Crystal record: K3RbBeAs2 (R3m)

K3RbBeAs2 was modelled from Rb4BeP2 (R-3m; itself a constructed crystal) by replacing 75% of the Rb by K in an ordered pattern, then replacing P by As.

Method
Our DFT code relaxed the cell in r2SCAN, with our DFT code's soft PAW datasets, plane waves to 500 eV, Gaussian smearing of 0.02 eV. That geometry also served for the hybrid HSE06 (VASP). A copy was also relaxed with PBEsol (our DFT code).

Computing times, on virtual CPUs of a shared AMD EPYC server
Method | k-points | One run
r2SCAN (our DFT code) | 5×5×5 | 55 s on 1 CPU
PBEsol (our DFT code) | 5×5×5 | 30 s on 1 CPU
r2SCAN+D3(BJ) (our DFT code) | 5×5×5 | 29 s on 1 CPU
mTASK (VASP) | 5×5×5 | not given
r2SCAN0 (VASP) | 3×3×3 | not given
HSE06 (VASP) | 3×3×3 | not given
One run is the wall time to compute the 7-atom cell from scratch, at fixed geometry with those k-points, plus any analysis of its bands, orbitals and charges, which differs between methods.

Properties
Band gap (eV): r2SCAN gives 1.29, HSE06 gives 1.53, PBEsol gives 0.89
Formation energy (eV/atom): r2SCAN gives −0.552, PBEsol gives −0.378
Volume per atom (Å³): r2SCAN gives 35.39, PBEsol gives 34.39
Mean static permittivity: r2SCAN gives 7.9

In r2SCAN the gap is indirect; the valence edge is mainly As p; the conduction edge is mainly K s, As s and Rb s. mTASK in the program VASP disagrees on the band gap, giving 3.98 eV. r2SCAN0 typically makes a semiconductor's gap 0.7 eV too wide. The hybrid r2SCAN0 in the program VASP disagrees on the band gap, giving 2.38 eV.

Stability
At 0 K, r2SCAN finds no imaginary vibration at the zone centre.

Structure
The crystal is trigonal (R3m). Its primitive cell in JSON:
{"lattice_angstrom": [[2.8839, 4.995, 0.0], [-2.8839, 4.995, 0.0], [0.0, -3.33, 8.5978]], "species": ["Be", "As", "As", "K", "K", "K", "Rb"], "fractional": [[0.9982, 0.9982, 0.9945], [0.0786, 0.0786, 0.2359], [0.918, 0.918, 0.7539], [0.2081, 0.2081, 0.6244], [0.7912, 0.7912, 0.3736], [0.3782, 0.3782, 0.1346], [0.6277, 0.6277, 0.883]]}